Relaxed surfaces of Zr3GaO (Cmcm)

Miller indices refer to the conventional cell with roughly a = 3.5 Å, b = 11.2 Å, c = 8.8 Å. A slab's termination, or an adsorbate's site, needn't be the most stable one. Unless it was free, the lattice is the bulk crystal's, which may come from another functional.

A (130) slab with F added as an adsorbate (FGa8O8Zr24), relaxed in r2SCAN with the first 20 atoms held:
41
Lattice="7.6483 0 0 0 8.7114 0 0 0 23.858" pbc="T T F"
Ga 2.061 6.534 6.165
Zr 7.454 4.813 6.66
Zr 4.781 6.534 6.688
Zr 7.454 8.254 6.66
O 5.225 0.002 6.848
O 5.225 4.354 6.848
Ga 0.768 2.178 6.986
Zr 3.016 0.464 7.231
Zr 3.016 3.892 7.231
Zr 5.655 2.178 7.372
Ga 7.29 6.534 8.772
Zr 2.445 6.534 9.001
Zr 5.133 4.769 9.198
Zr 5.133 8.298 9.198
O 2.871 0.023 9.439
O 2.871 4.333 9.439
Zr 0.629 0.49 9.541
Zr 0.629 3.866 9.541
Zr 3.367 2.178 9.889
Ga 6.128 2.178 10.029
Ga 4.936 6.534 11.339
Zr 0.042 6.534 11.476
Zr 2.783 4.845 11.806
Zr 2.783 8.222 11.806
O 0.533 4.38 11.918
O 0.533 8.687 11.918
Zr 5.912 0.425 12.169
Zr 5.912 3.931 12.169
Zr 0.957 2.178 12.334
Ga 3.739 2.178 12.565
Zr 5.41 6.534 14.002
Zr 0.428 4.795 14.135
Zr 0.428 8.273 14.135
Ga 2.657 6.534 14.37
O 5.867 4.374 14.513
O 5.866 8.694 14.513
Zr 3.595 0.484 14.697
Zr 6.31 2.178 14.694
Zr 3.595 3.872 14.697
Ga 1.303 2.178 15.143
F 4.558 2.178 15.997

A (130) slab with F added as an adsorbate (FGa8O8Zr24), relaxed in r2SCAN with the first 20 atoms held:
41
Lattice="7.6483 0 0 0 8.7114 0 0 0 23.858" pbc="T T F"
Ga 2.061 6.534 6.165
Zr 7.454 4.813 6.66
Zr 4.781 6.534 6.688
Zr 7.454 8.254 6.66
O 5.225 0.002 6.848
O 5.225 4.354 6.848
Ga 0.768 2.178 6.986
Zr 3.016 0.464 7.231
Zr 3.016 3.892 7.231
Zr 5.655 2.178 7.372
Ga 7.29 6.534 8.772
Zr 2.445 6.534 9.001
Zr 5.133 4.769 9.198
Zr 5.133 8.298 9.198
O 2.871 0.023 9.439
O 2.871 4.333 9.439
Zr 0.629 0.49 9.541
Zr 0.629 3.866 9.541
Zr 3.367 2.178 9.889
Ga 6.128 2.178 10.029
Ga 4.943 6.534 11.345
Zr 0.054 6.533 11.476
Zr 2.786 4.834 11.795
Zr 2.786 8.233 11.795
O 0.547 4.379 11.936
O 0.547 8.687 11.936
Zr 5.935 0.405 12.165
Zr 5.935 3.951 12.165
Zr 0.972 2.178 12.334
Ga 3.781 2.178 12.576
Zr 5.414 6.533 14.024
Zr 0.42 4.848 14.162
Zr 0.42 8.219 14.162
Ga 2.679 6.534 14.283
O 5.792 0.058 14.5
O 5.792 4.297 14.5
Zr 3.591 0.453 14.678
Zr 6.293 2.178 14.662
Zr 3.591 3.903 14.678
Ga 1.373 2.178 15.147
F 7.154 6.533 15.379
